Relaxed point defects in KCu2NbSe4 (Ama2)

Each is one defect in a periodic cell, named by the atoms that it adds and removes. Nearby atoms may have rearranged, and its site needn't be the most stable one. Unless it was free, the lattice is the bulk crystal's, which may come from another functional.

Se in place of one K atom (Cu12K5Nb6Se25, charge -1), loosely relaxed in r2SCAN+rVV10:
48
Lattice="-7.6223 0 5.639 0 9.4058 -2.8195 -7.6223 0 -11.2779" pbc="T T T"
Cu -7.601 9.397 -12.523
Se -7.74 7.507 -11.098
Nb -9.508 2.086 -9.868
Cu -5.727 7.461 -9.805
Se -12.533 5.432 -8.762
Se -7.53 2.066 -8.458
Se -5.649 5.409 -8.468
Se -11.475 2.02 -8.438
K -9.147 5.861 -8.433
Se -13.381 9.3 -8.408
Se -5.72 9.375 -8.371
Se -14.238 4.809 -7.191
Cu -9.48 1.981 -7.045
Nb -13.406 7.211 -6.974
Nb -5.695 7.315 -7.002
Cu -11.476 9.374 -6.951
Cu -7.661 9.335 -6.922
Cu -3.81 9.39 -6.895
Se -9.55 0.003 -5.62
K -5.788 3.399 -5.617
Se -9.4 3.975 -5.647
Se -7.692 7.316 -5.593
Se -11.411 7.395 -5.586
Se -3.718 7.373 -5.576
Nb -9.532 2.039 -4.22
Cu -5.714 7.331 -4.199
Se -7.558 1.948 -2.781
Se -11.512 2.022 -2.821
Se -3.857 2.022 -2.791
Se -5.635 5.337 -2.817
K -9.68 5.911 -2.813
K -2.042 5.971 -2.766
Se -5.763 9.312 -2.812
Se -9.573 9.392 -2.82
Cu -9.552 1.967 -1.41
Cu -1.857 2.017 -1.416
Nb -5.695 7.293 -1.395
Cu -7.681 9.273 -1.309
Se -1.876 0.049 0.015
K -5.772 3.357 0.031
Se -9.491 3.972 -0.024
Se -1.971 4.024 -0.038
Se -7.669 7.272 0.042
Se -3.707 7.455 -0.014
Nb -9.515 2.019 1.406
Cu -5.679 7.398 1.403
Cu -3.833 0.038 1.468
Se -7.536 1.889 2.79

Se in place of one K atom (Cu12K5Nb6Se25, charge -3), loosely relaxed in r2SCAN+rVV10:
48
Lattice="-7.6223 0 5.639 0 9.4058 -2.8195 -7.6223 0 -11.2779" pbc="T T T"
Cu -7.547 9.372 -12.504
Se -7.617 7.305 -11.306
Se -7.427 3.605 -11.141
Nb -9.188 2.267 -9.982
Cu -5.662 7.272 -9.89
K -9.442 5.718 -8.821
Se -13.203 5.463 -8.588
Se -11.306 2.202 -8.486
Se -5.684 5.318 -8.467
Se -5.718 9.273 -8.517
Se -7.4 1.834 -8.198
Cu -9.449 1.963 -7.067
Nb -13.247 7.335 -7.082
Nb -5.679 7.271 -7.067
Cu -3.784 9.324 -7.094
Cu -7.599 9.356 -6.965
Se -9.325 4.018 -5.672
Se -3.672 7.358 -5.683
Se -13.277 0.015 -5.589
Se -9.518 0.023 -5.605
K -5.771 3.373 -5.635
Se -11.284 7.384 -5.625
Se -7.633 7.362 -5.607
Nb -9.467 2.084 -4.255
Cu -5.628 7.464 -4.248
Cu -11.398 0.033 -4.083
Se -3.95 1.889 -2.927
Se -5.589 5.473 -2.852
Se -7.485 1.989 -2.823
Se -11.446 2.107 -2.846
K -9.521 5.969 -2.833
K -1.434 5.508 -2.376
Cu -1.997 2.195 -1.463
Cu -9.49 2.038 -1.441
Nb -5.587 7.439 -1.436
Se -9.474 0.019 -0.098
Se -3.102 3.901 -0.126
Se -5.598 0.06 -0.027
Se -1.753 0.14 -0.007
K -6.2 3.49 0.025
Se -9.622 4.024 -0.026
Se -7.592 7.452 -0.042
Se -3.639 7.572 -0.014
Cu -7.566 0.044 1.4
Nb -9.569 2.031 1.37
Cu -5.616 7.502 1.387
Cu -3.669 0.19 1.49
Se -7.595 2.047 2.764

Se in place of one K atom (Cu12K5Nb6Se25, charge -2, atomic moments summing to 0.7 μB), loosely relaxed in r2SCAN+rVV10:
48
Lattice="-7.6223 0 5.639 0 9.4058 -2.8195 -7.6223 0 -11.2779" pbc="T T T"
Cu -7.536 9.397 -12.589
Se -7.62 7.382 -11.302
Se -7.764 4.122 -10.599
Nb -9.325 2.22 -9.926
Cu -5.65 7.291 -9.9
Se -13.3 5.425 -8.556
Se -11.353 2.153 -8.471
Se -5.507 5.342 -8.473
K -9.701 5.88 -8.534
Se -5.687 9.274 -8.521
Se -13.254 9.403 -8.453
Se -7.397 1.861 -8.327
Cu -9.408 1.936 -7.094
Nb -13.272 7.337 -7.086
Nb -5.627 7.277 -7.069
Cu -3.735 9.32 -7.113
Cu -7.581 9.323 -6.98
Se -9.479 0 -5.651
K -5.754 3.385 -5.679
Se -9.284 3.977 -5.704
Se -11.286 7.368 -5.662
Se -7.607 7.315 -5.635
Se -3.645 7.394 -5.65
Nb -9.432 2.052 -4.274
Cu -5.625 7.419 -4.241
Cu -11.365 0.008 -4.132
Se -3.948 1.908 -2.996
Se -11.404 2.066 -2.863
K -9.619 5.94 -2.875
Se -7.45 1.954 -2.847
Se -5.56 5.426 -2.845
K -1.597 5.834 -2.611
Cu -9.435 2.016 -1.466
Cu -2.073 1.99 -1.499
Nb -5.604 7.386 -1.428
Se -2.842 3.894 -0.285
Se -9.411 0.021 -0.085
Se -9.524 4.016 -0.069
Se -5.627 0.012 -0.011
Se -1.798 0.09 0
Se -7.602 7.408 -0.031
Se -3.648 7.51 -0.003
K -6.033 3.43 0.07
Nb -9.532 2.044 1.343
Cu -5.629 7.451 1.39
Cu -7.553 0.041 1.487
Cu -3.711 0.123 1.497
Se -7.617 2.052 2.843

Se in place of one Cu atom (Cu11K6Nb6Se25, charge +3), loosely relaxed in r2SCAN+rVV10:
48
Lattice="-7.6223 0 5.639 0 9.4058 -2.8195 -7.6223 0 -11.2779" pbc="T T T"
Se -7.902 8.706 -11.827
Se -7.554 6.482 -11.061
Nb -9.62 2.218 -9.887
Cu -5.616 7.293 -9.866
Se -7.61 2.378 -8.555
Se -5.452 5.347 -8.482
Se -13.254 5.501 -8.516
Se -5.715 9.303 -8.521
Se -11.551 2.042 -8.434
K -9.656 6.012 -8.371
Cu -9.532 2.234 -7.08
Nb -5.669 7.294 -7.064
Nb -13.41 7.445 -7.103
Cu -7.619 9.386 -7.021
Cu -3.797 9.394 -7.033
Se -13.186 0.021 -5.803
Se -9.464 0.164 -5.767
K -13.177 3.432 -5.71
Se -7.66 7.381 -5.666
Se -11.385 7.475 -5.738
K -5.718 3.426 -5.649
Se -9.56 4.141 -5.616
Se -3.71 7.439 -5.633
Cu -11.37 0.044 -4.299
Nb -9.496 2.146 -4.264
Cu -5.675 7.391 -4.252
Se -11.477 1.972 -2.868
Se -3.916 1.975 -2.882
Se -5.654 5.392 -2.876
K -2.04 5.969 -2.946
Se -7.539 1.975 -2.829
K -9.43 6.015 -2.786
Se -5.732 9.367 -2.847
Cu -9.518 2.008 -1.454
Cu -1.972 2.059 -1.461
Nb -5.681 7.327 -1.444
Se -2.362 4.015 -0.163
Se -9.553 4.013 -0.089
Se -3.682 7.445 -0.059
Se -9.487 0.052 -0.033
K -5.903 3.475 0.016
Se -7.628 7.403 0.017
Se -1.815 0.112 0.096
Nb -9.543 2.095 1.364
Cu -5.614 7.475 1.372
Cu -7.615 0.034 1.532
Cu -3.823 0.058 1.458
Se -7.599 2.036 2.857

Se in place of one Cu atom (Cu11K6Nb6Se25, charge +1), loosely relaxed in r2SCAN+rVV10:
48
Lattice="-7.6223 0 5.639 0 9.4058 -2.8195 -7.6223 0 -11.2779" pbc="T T T"
Se -7.666 8.653 -11.316
Se -7.591 6.248 -11.025
Nb -9.484 2.117 -9.927
Cu -5.91 7.585 -9.912
Se -13.459 5.457 -8.554
Se -5.509 5.526 -8.582
Se -13.375 9.404 -8.562
Se -11.454 2.038 -8.515
Se -7.509 2.195 -8.502
K -9.893 5.964 -8.409
Cu -9.482 2.135 -7.099
Nb -13.485 7.431 -7.107
Nb -5.681 7.385 -7.065
Se -9.542 0.119 -5.677
K -13.117 3.374 -5.746
Se -9.564 4.088 -5.661
Se -7.676 7.37 -5.679
Se -3.708 7.428 -5.67
Se -11.485 7.471 -5.731
Se -5.719 0.046 -5.606
K -5.77 3.525 -5.647
Nb -9.54 2.126 -4.251
Cu -5.694 7.423 -4.277
Cu -3.763 0.028 -4.194
Cu -11.513 0.068 -4.246
Cu -7.668 0.01 -4.143
K -2.076 5.986 -2.966
Se -7.544 2.048 -2.851
Se -3.873 2.041 -2.88
Se -5.677 5.423 -2.898
Se -5.652 9.39 -2.862
Se -11.515 2.048 -2.828
K -9.381 6.022 -2.806
Cu -1.891 1.936 -1.478
Cu -9.514 2.028 -1.457
Nb -5.659 7.363 -1.452
Se -2.126 3.969 -0.201
Se -9.523 4.036 -0.092
Se -3.662 7.406 -0.053
Se -9.486 0.064 -0.048
Se -1.729 0.072 0.046
K -5.803 3.475 -0.024
Se -7.625 7.421 -0.034
Nb -9.506 2.105 1.35
Cu -7.578 0.025 1.445
Cu -3.708 0.009 1.425
Cu -5.616 7.436 1.385
Se -7.538 2.038 2.776

Se in place of one Nb atom (Cu12K6Nb5Se25, charge +1, atomic moments summing to 1.6 μB), loosely relaxed in r2SCAN+rVV10:
48
Lattice="-7.6223 0 5.639 0 9.4058 -2.8195 -7.6223 0 -11.2779" pbc="T T T"
Cu -7.623 9.396 -12.625
Se -7.696 7.373 -11.296
Nb -9.541 2.079 -9.907
Cu -5.773 7.413 -9.769
Se -11.496 1.994 -8.461
Se -7.543 2.041 -8.517
Se -13.234 5.385 -8.469
Se -13.324 9.332 -8.478
Se -5.854 5.433 -8.373
K -9.406 5.972 -8.423
Cu -9.493 2.024 -7.083
Cu -3.976 9.352 -7.053
Nb -13.319 7.324 -7.04
Cu -7.479 9.322 -7.045
Se -5.712 7.308 -6.798
Se -5.735 0.201 -5.879
Se -9.496 0.039 -5.677
K -5.707 3.5 -5.655
Se -9.443 4.016 -5.69
K -13.306 3.435 -5.636
Se -11.404 7.474 -5.534
Se -7.896 7.479 -5.519
Se -3.576 7.483 -5.51
Nb -9.463 2.07 -4.272
Cu -5.752 7.376 -4.328
Cu -11.415 0.003 -4.158
Se -3.916 2.013 -2.877
Se -11.444 2.053 -2.871
Se -5.735 5.379 -2.905
Se -7.494 1.937 -2.842
K -9.658 5.946 -2.757
K -1.923 5.93 -2.813
Se -5.754 9.328 -2.823
Cu -1.949 2.005 -1.455
Cu -9.465 1.983 -1.445
Nb -5.731 7.287 -1.437
Cu -7.672 9.357 -1.327
Cu -3.831 9.378 -1.336
Se -9.462 3.984 -0.075
Se -1.942 4.003 -0.076
Se -9.578 0.02 -0.025
Se -1.915 0.039 -0.023
K -5.69 3.43 0.012
Se -7.691 7.348 0.014
Se -3.742 7.347 -0.034
Nb -9.548 2.06 1.375
Cu -5.693 7.356 1.392
Se -7.583 1.978 2.806

Se in place of one Nb atom (Cu12K6Nb5Se25, charge +3), loosely relaxed in r2SCAN+rVV10:
48
Lattice="-7.6223 0 5.639 0 9.4058 -2.8195 -7.6223 0 -11.2779" pbc="T T T"
Se -7.715 7.642 -11.098
Nb -9.553 2.136 -9.839
Cu -7.509 0.175 -9.733
Cu -5.788 7.392 -9.654
Se -7.101 4.862 -9.111
Se -11.498 1.972 -8.418
Se -7.538 2.2 -8.371
Se -13.597 5.437 -8.414
K -10.138 5.947 -8.39
Se -13.262 9.33 -8.398
Se -5.609 5.985 -7.688
Cu -7.496 9.335 -7.052
Cu -9.523 2.032 -6.993
Nb -13.411 7.341 -6.938
Cu -11.388 9.315 -6.844
Se -7.064 7.224 -6.131
K -12.946 3.337 -5.777
Se -3.653 7.553 -5.833
Se -9.483 0.003 -5.603
Se -5.594 0.04 -5.596
Se -9.433 3.978 -5.565
K -5.663 3.356 -5.479
Se -11.437 7.274 -5.5
Cu -5.472 7.475 -4.369
Nb -9.472 2.014 -4.16
Cu -3.82 0.14 -4.133
Se -5.808 5.53 -2.988
Se -7.494 1.822 -2.751
Se -3.818 2.188 -2.778
K -2.009 6.046 -2.827
K -9.409 6.062 -2.802
Se -11.463 1.968 -2.741
Cu -9.47 2.06 -1.382
Cu -1.829 2.107 -1.383
Nb -5.777 7.389 -1.443
Cu -3.746 9.367 -1.312
Se -9.484 4.099 -0.073
Se -5.647 0.003 -0.028
Se -1.804 0.127 0.039
K -5.777 3.551 -0.008
Se -1.973 4.066 0.016
Se -3.826 7.345 0.005
Se -7.745 7.547 0.006
Se -9.507 0.152 0.062
Nb -9.476 2.222 1.436
Cu -5.793 7.376 1.435
Cu -7.562 0.128 1.497
Se -7.497 2.12 2.845

Se in place of one Nb atom (Cu12K6Nb5Se25, charge -1), relaxed in r2SCAN+rVV10:
48
Lattice="-7.6223 0 5.639 0 9.4058 -2.8195 -7.6223 0 -11.2779" pbc="T T T"
Cu -7.649 9.381 -12.601
Se -7.709 7.377 -11.253
Nb -9.539 2.073 -9.904
Cu -5.755 7.468 -9.74
Se -11.511 1.995 -8.479
Se -7.555 2.027 -8.499
Se -13.368 5.374 -8.486
Se -5.741 5.363 -8.461
K -9.221 5.976 -8.376
Se -13.343 9.331 -8.445
Cu -9.523 1.986 -7.081
Nb -13.356 7.305 -7.03
Cu -7.489 9.349 -7.026
Cu -11.407 9.358 -6.968
Cu -3.931 9.356 -7.038
Se -5.712 7.365 -6.948
Se -5.712 0.23 -5.845
Se -9.496 0.018 -5.655
Se -9.579 3.987 -5.689
K -13.258 3.424 -5.609
K -5.739 3.524 -5.648
Se -11.399 7.364 -5.601
Se -7.851 7.444 -5.537
Se -3.563 7.479 -5.531
Cu -5.711 7.388 -4.368
Nb -9.511 2.044 -4.255
Se -7.529 2.008 -2.852
Se -5.664 5.396 -2.904
Se -11.48 1.988 -2.832
Se -3.883 2.017 -2.843
K -9.793 5.97 -2.76
K -1.953 5.952 -2.813
Se -5.723 9.338 -2.842
Cu -9.482 2.007 -1.432
Cu -1.896 2.021 -1.443
Nb -5.715 7.311 -1.446
Cu -7.637 9.37 -1.344
Cu -3.813 9.381 -1.349
Se -1.918 4.019 -0.053
Se -9.539 0.036 -0.02
Se -1.908 0.041 -0.034
K -5.759 3.426 -0.015
Se -9.494 4.001 -0.043
Se -7.7 7.338 -0.028
Se -3.753 7.372 0
Nb -9.531 2.053 1.389
Cu -5.741 7.372 1.398
Se -7.539 1.99 2.801

Se in place of one Nb atom (Cu12K6Nb5Se25, charge -3), loosely relaxed in r2SCAN+rVV10:
48
Lattice="-7.6223 0 5.639 0 9.4058 -2.8195 -7.6223 0 -11.2779" pbc="T T T"
Se -7.727 7.457 -11.302
Nb -9.55 2.144 -9.904
Cu -5.733 7.404 -9.865
Cu -7.659 0.046 -9.822
Se -5.719 5.209 -8.836
Se -11.509 2.054 -8.462
Se -7.56 2.08 -8.529
Se -13.476 5.392 -8.53
Se -13.351 9.376 -8.492
Se -5.703 9.378 -8.504
K -8.888 6.098 -8.319
Cu -9.502 2.008 -7.079
Nb -13.389 7.34 -7.079
Cu -11.399 9.371 -7.028
Cu -3.875 9.373 -6.965
Cu -7.52 9.342 -6.937
Se -5.704 6.349 -6.507
Se -9.452 0.036 -5.656
K -5.744 3.178 -5.717
K -13.136 3.363 -5.747
Se -9.525 4.01 -5.69
Se -11.399 7.362 -5.713
Se -3.58 7.506 -5.465
Se -7.812 7.458 -5.439
Nb -9.481 2.054 -4.254
Cu -5.692 7.492 -4.247
Se -3.898 2.062 -2.866
K -2.053 6.013 -2.88
Se -11.455 1.971 -2.847
Se -7.504 2.017 -2.842
Se -5.633 5.43 -2.83
K -10.078 6.113 -2.805
Cu -9.464 2.015 -1.437
Cu -1.946 2.118 -1.437
Nb -5.71 7.364 -1.42
Se -9.49 4.032 -0.083
Se -5.73 0.011 0.016
Se -9.544 0.07 -0.001
Se -1.94 0.118 -0.041
K -5.812 3.454 -0.038
Se -1.957 4.107 -0.038
Se -7.712 7.38 -0.031
Se -3.737 7.433 0.019
Nb -9.541 2.099 1.379
Cu -5.75 7.396 1.381
Cu -7.65 0.012 1.489
Cu -3.826 0.04 1.498
Se -7.564 2.036 2.824

Se in place of one Nb atom (Cu12K6Nb5Se25, charge -5), loosely relaxed in r2SCAN+rVV10:
48
Lattice="-7.6223 0 5.639 0 9.4058 -2.8195 -7.6223 0 -11.2779" pbc="T T T"
Se -7.683 7.524 -11.274
Nb -9.51 2.185 -9.87
Cu -5.656 7.392 -9.864
Cu -7.615 0.112 -9.813
Se -5.502 5.151 -8.984
Se -11.498 2.086 -8.458
Se -7.532 2.146 -8.476
Se -13.349 9.389 -8.546
Se -5.741 9.317 -8.425
K -9.021 6.129 -8.329
Nb -13.403 7.357 -7.121
Cu -11.411 9.366 -7.059
Cu -9.51 2.019 -7.041
Cu -3.936 9.347 -6.883
Cu -7.513 9.247 -6.775
Se -6.455 5.897 -6.709
K -13.22 3.318 -5.821
Se -11.395 7.336 -5.786
Se -9.423 0.029 -5.625
K -5.59 3.106 -5.574
Se -9.622 3.995 -5.624
Se -3.402 7.678 -5.291
Se -7.995 7.579 -5.091
Cu -5.659 7.284 -4.614
Nb -9.497 2.041 -4.221
Se -5.473 5.384 -2.88
K -1.99 6.068 -2.896
Se -5.684 9.401 -2.905
Se -11.471 1.93 -2.816
Se -7.506 2.037 -2.821
Se -3.852 2.093 -2.801
K -10.211 6.268 -2.571
Nb -5.646 7.366 -1.554
Cu -9.475 2.029 -1.413
Cu -1.858 2.147 -1.42
Se -7.659 7.364 -0.16
K -5.854 3.438 -0.097
Se -9.492 4.052 -0.055
Se -9.572 0.109 0.04
Se -1.913 0.162 -0.025
Se -1.873 4.143 -0.035
Se -3.708 7.468 -0.032
Cu -5.74 7.401 1.295
Cu -7.583 0.037 1.417
Nb -9.521 2.114 1.416
Cu -3.838 0.102 1.47
Se -5.901 5.409 2.694
Se -7.498 2.027 2.806

Se in place of one Nb atom (Cu12K6Nb5Se25, charge +2, atomic moments summing to 0.8 μB), relaxed in r2SCAN+rVV10:
48
Lattice="-7.6223 0 5.639 0 9.4058 -2.8195 -7.6223 0 -11.2779" pbc="T T T"
Se -7.74 7.666 -11.156
Nb -9.536 2.142 -9.859
Cu -7.501 0.195 -9.766
Cu -5.898 7.359 -9.616
Se -7.015 5.142 -9.239
Se -11.472 1.994 -8.405
Se -7.514 2.205 -8.441
Se -13.569 5.441 -8.388
K -10.104 5.931 -8.387
Se -13.225 9.345 -8.397
Se -5.569 6.058 -7.593
Cu -9.459 2.032 -7.018
Cu -7.48 9.342 -7.05
Nb -13.391 7.362 -6.937
Cu -11.341 9.324 -6.854
Se -7.096 7.211 -6.092
Se -3.759 7.549 -5.79
Se -5.627 0.071 -5.692
K -12.955 3.323 -5.75
Se -9.446 0.014 -5.618
Se -9.401 3.996 -5.595
K -5.695 3.363 -5.491
Se -11.433 7.297 -5.492
Cu -5.548 7.441 -4.281
Cu -3.844 0.09 -4.188
Nb -9.441 2.036 -4.186
Se -5.818 5.478 -2.897
Se -7.481 1.853 -2.756
Se -11.44 2.003 -2.795
Se -3.851 2.11 -2.804
K -9.359 6.049 -2.777
K -2.042 6.03 -2.844
Se -5.676 9.386 -2.807
Cu -9.47 2.044 -1.392
Cu -1.877 2.064 -1.406
Nb -5.766 7.371 -1.39
Cu -3.752 9.379 -1.292
Se -9.518 4.08 -0.068
Se -9.506 0.118 0.035
Se -1.822 0.103 0.04
K -5.74 3.492 0.049
Se -2.011 4.053 -0.032
Se -3.792 7.354 0.03
Se -7.731 7.509 0.052
Nb -9.499 2.179 1.417
Cu -7.587 0.09 1.532
Cu -5.759 7.385 1.464
Se -7.526 2.112 2.841

Se in place of one Nb atom (Cu12K6Nb5Se25, charge -2, atomic moments summing to 0.7 μB), relaxed in r2SCAN+rVV10:
48
Lattice="-7.6223 0 5.639 0 9.4058 -2.8195 -7.6223 0 -11.2779" pbc="T T T"
Se -7.726 7.452 -11.299
Nb -9.545 2.146 -9.897
Cu -5.73 7.449 -9.864
Cu -7.647 0.05 -9.81
Se -5.713 5.304 -8.784
Se -5.697 9.404 -8.565
Se -11.503 2.064 -8.452
Se -7.549 2.086 -8.517
Se -13.482 5.391 -8.526
Se -13.348 9.37 -8.485
K -8.993 6.063 -8.361
Cu -9.496 2.019 -7.076
Nb -13.388 7.334 -7.079
Cu -11.403 9.37 -7.023
Cu -7.478 9.355 -7.019
Cu -3.91 9.398 -7.032
Se -5.706 6.258 -6.457
Se -9.466 0.039 -5.667
K -13.15 3.378 -5.728
Se -9.52 4.009 -5.672
Se -11.389 7.353 -5.712
K -5.735 3.149 -5.623
Se -7.741 7.479 -5.551
Se -3.655 7.521 -5.573
Nb -9.485 2.047 -4.25
Cu -5.691 7.492 -4.209
Se -3.894 2.043 -2.852
K -2.049 6.024 -2.879
Se -11.464 1.972 -2.845
Se -7.51 1.993 -2.84
Se -5.641 5.436 -2.829
K -9.982 6.073 -2.816
Cu -9.474 2.015 -1.437
Cu -1.934 2.107 -1.429
Nb -5.713 7.364 -1.404
Se -9.521 4.026 -0.074
Se -5.72 0.012 0.036
Se -9.532 0.064 -0.011
Se -1.931 0.115 -0.025
K -5.805 3.457 -0.027
Se -1.964 4.099 -0.038
Se -7.72 7.384 -0.022
Se -3.742 7.427 0.032
Nb -9.544 2.091 1.383
Cu -5.756 7.396 1.387
Cu -7.65 0.014 1.498
Cu -3.815 0.04 1.521
Se -7.567 2.042 2.821

Se in place of one Nb atom (Cu12K6Nb5Se25, charge -4, atomic moments summing to 0.7 μB), loosely relaxed in r2SCAN+rVV10:
48
Lattice="-7.6223 0 5.639 0 9.4058 -2.8195 -7.6223 0 -11.2779" pbc="T T T"
Se -7.712 7.493 -11.287
Nb -9.519 2.168 -9.895
Cu -5.706 7.392 -9.866
Cu -7.64 0.078 -9.81
Se -5.658 5.159 -8.949
Se -11.502 2.074 -8.479
Se -7.549 2.108 -8.492
Se -5.7 9.338 -8.465
Se -13.35 9.392 -8.51
K -8.866 6.119 -8.271
Cu -9.512 2.021 -7.062
Nb -13.401 7.355 -7.096
Cu -11.404 9.368 -7.036
Cu -7.505 9.338 -6.88
Cu -3.875 9.318 -6.917
Se -6.172 6.095 -6.581
K -13.207 3.342 -5.819
Se -9.613 4.016 -5.661
Se -11.404 7.346 -5.746
Se -9.442 0.042 -5.639
K -5.649 3.118 -5.621
Se -3.437 7.588 -5.356
Se -7.9 7.579 -5.247
Cu -5.634 7.447 -4.436
Nb -9.506 2.064 -4.241
Se -5.517 5.411 -2.856
K -1.997 6.045 -2.89
Se -5.689 9.386 -2.874
Se -11.477 1.954 -2.831
Se -3.871 2.035 -2.823
Se -7.521 2.057 -2.837
K -10.236 6.181 -2.65
Nb -5.655 7.354 -1.477
Cu -9.485 2.015 -1.428
Cu -1.883 2.129 -1.44
K -5.868 3.441 -0.075
Se -9.552 4.025 -0.06
Se -7.671 7.363 -0.102
Se -9.539 0.069 0.004
Se -1.913 0.144 -0.039
Se -1.87 4.122 -0.047
Se -3.715 7.469 0.015
Cu -7.597 0.013 1.434
Nb -9.541 2.082 1.391
Cu -5.749 7.415 1.35
Cu -3.82 0.068 1.469
Se -5.903 5.411 2.722
Se -7.525 2.03 2.786

K in place of one Se atom (Cu12K7Nb6Se23, charge +1), relaxed in r2SCAN+rVV10:
48
Lattice="-7.6223 0 5.639 0 9.4058 -2.8195 -7.6223 0 -11.2779" pbc="T T T"
Se -8.838 3.856 -11.142
Se -7.767 7.367 -11.072
Nb -9.728 1.93 -9.98
Cu -5.673 7.408 -9.84
Cu -8.042 0.032 -9.37
K -9.955 5.88 -8.576
Se -11.638 1.98 -8.537
Se -5.389 5.398 -8.516
Se -13.576 5.589 -8.521
Se -9.626 9.215 -8.485
Se -5.744 9.361 -8.403
K -6.607 2.427 -8.017
Cu -9.401 1.395 -7.422
Nb -5.673 7.302 -7.044
Nb -13.515 7.454 -6.983
Cu -7.718 9.178 -6.984
Se -9.064 3.593 -6.259
K -12.966 3.584 -5.935
Se -7.733 7.13 -5.751
Se -11.429 7.479 -5.715
Se -3.802 7.451 -5.517
Se -13.702 0.179 -5.385
K -5.104 3.898 -5.353
Nb -9.346 1.958 -4.494
Cu -11.569 0.121 -4.208
Cu -5.873 7.275 -4.214
Cu -3.864 0.097 -4.042
Se -11.292 2.25 -3.081
Se -7.481 1.861 -2.951
K -9.499 6.023 -2.896
Se -5.907 9.277 -2.89
Se -2.094 9.379 -2.91
Se -3.805 2.176 -2.784
Se -5.966 5.346 -2.719
K -1.927 5.905 -2.584
Cu -1.757 2.042 -1.463
Cu -9.427 2.079 -1.539
Nb -5.916 7.335 -1.355
Cu -7.785 9.38 -1.39
Cu -4.028 9.359 -1.414
Se -9.667 0.116 -0.065
Se -9.371 4.064 -0.126
K -5.871 3.374 0.009
Se -7.896 7.47 0.049
Se -3.958 7.468 0.085
Nb -9.512 2.137 1.337
Cu -5.969 7.671 1.48
Se -7.515 2.001 2.705

K in place of one Se atom (Cu12K7Nb6Se23, charge +3), loosely relaxed in r2SCAN+rVV10:
48
Lattice="-7.6223 0 5.639 0 9.4058 -2.8195 -7.6223 0 -11.2779" pbc="T T T"
Cu -7.642 9.265 -12.514
Se -9.185 3.982 -11.239
Se -7.739 7.344 -11.081
Nb -9.426 2.008 -9.869
Cu -5.777 8.064 -9.943
K -6.739 4.773 -9.134
Se -11.479 2.01 -8.603
K -10.206 5.944 -8.517
Se -13.489 5.337 -8.438
Se -13.371 9.218 -8.36
Se -7.556 1.809 -8.298
Nb -5.587 7.537 -7.193
Cu -9.609 1.924 -7.046
Nb -13.404 7.221 -6.95
Cu -7.714 9.38 -6.888
K -13.05 3.009 -6.07
Se -7.587 7.143 -5.925
Se -9.504 3.977 -5.751
Se -3.715 7.441 -5.718
Se -9.638 0.017 -5.543
Se -5.737 0.285 -5.43
K -5.508 3.498 -5.367
Se -11.435 7.389 -5.445
Cu -5.715 7.325 -4.339
Nb -9.582 2.106 -4.222
Cu -11.522 0.003 -3.984
Cu -3.734 0.144 -4.019
Se -5.687 5.403 -2.864
K -9.113 5.947 -2.867
Se -5.716 9.324 -2.929
Se -7.652 2.006 -2.751
Se -11.617 2.168 -2.845
Se -3.744 2.106 -2.663
K -1.985 5.938 -2.716
Cu -1.674 2.007 -1.397
Cu -9.658 2.122 -1.396
Nb -5.726 7.349 -1.44
Cu -3.801 9.382 -1.439
Se -1.826 0.008 -0.022
Se -9.555 0.134 0.003
K -5.75 3.439 -0.026
Se -9.62 4.111 -0.021
Se -7.703 7.432 -0.021
Se -3.772 7.426 0.004
Cu -7.603 0.026 1.427
Nb -9.484 2.166 1.417
Cu -5.76 7.322 1.424
Se -7.444 2.046 2.726

K in place of one Se atom (Cu12K7Nb6Se23, charge -1), loosely relaxed in r2SCAN+rVV10:
48
Lattice="-7.6223 0 5.639 0 9.4058 -2.8195 -7.6223 0 -11.2779" pbc="T T T"
Se -7.609 7.485 -11.207
Cu -7.613 0.042 -9.878
Nb -9.622 2.102 -9.925
Cu -5.704 7.028 -9.819
Se -7.553 2.181 -8.685
Se -13.4 5.391 -8.524
K -9.237 5.955 -8.471
Se -13.25 9.379 -8.493
Se -11.473 1.966 -8.356
Se -5.538 5.046 -8.429
Cu -9.365 1.943 -7.09
Nb -5.672 7.172 -7.113
Nb -13.309 7.339 -7.093
Cu -11.224 9.335 -7.09
K -5.667 0.503 -6.874
K -13.239 3.472 -5.725
Se -9.193 3.962 -5.712
Se -7.676 7.323 -5.73
Se -9.101 0.005 -5.623
Se -3.739 7.346 -5.61
Se -11.383 7.406 -5.579
K -5.658 3.786 -5.415
Nb -9.268 2.031 -4.262
Cu -5.756 7.377 -4.241
Cu -6.989 0.108 -3.994
Cu -4.416 0.116 -3.987
Se -11.389 2.078 -3.105
K -9.668 5.958 -2.862
Se -4.033 2.125 -2.766
Se -5.843 5.416 -2.756
K -1.953 6.031 -2.833
Se -5.862 9.374 -2.835
Se -7.496 2.006 -2.619
Cu -9.632 1.97 -1.429
Cu -1.998 2.066 -1.442
Nb -5.818 7.38 -1.395
Cu -7.861 9.363 -1.401
Se -9.708 4.004 -0.063
Se -2.148 4.055 -0.062
Se -1.965 0.069 -0.043
Se -7.786 7.411 0.036
Se -3.796 7.423 -0.029
Se -9.942 0.051 0.057
K -5.802 3.424 0.075
Nb -9.726 2.088 1.403
Cu -5.763 7.407 1.383
Cu -3.889 0.029 1.458
Se -7.686 2 2.741
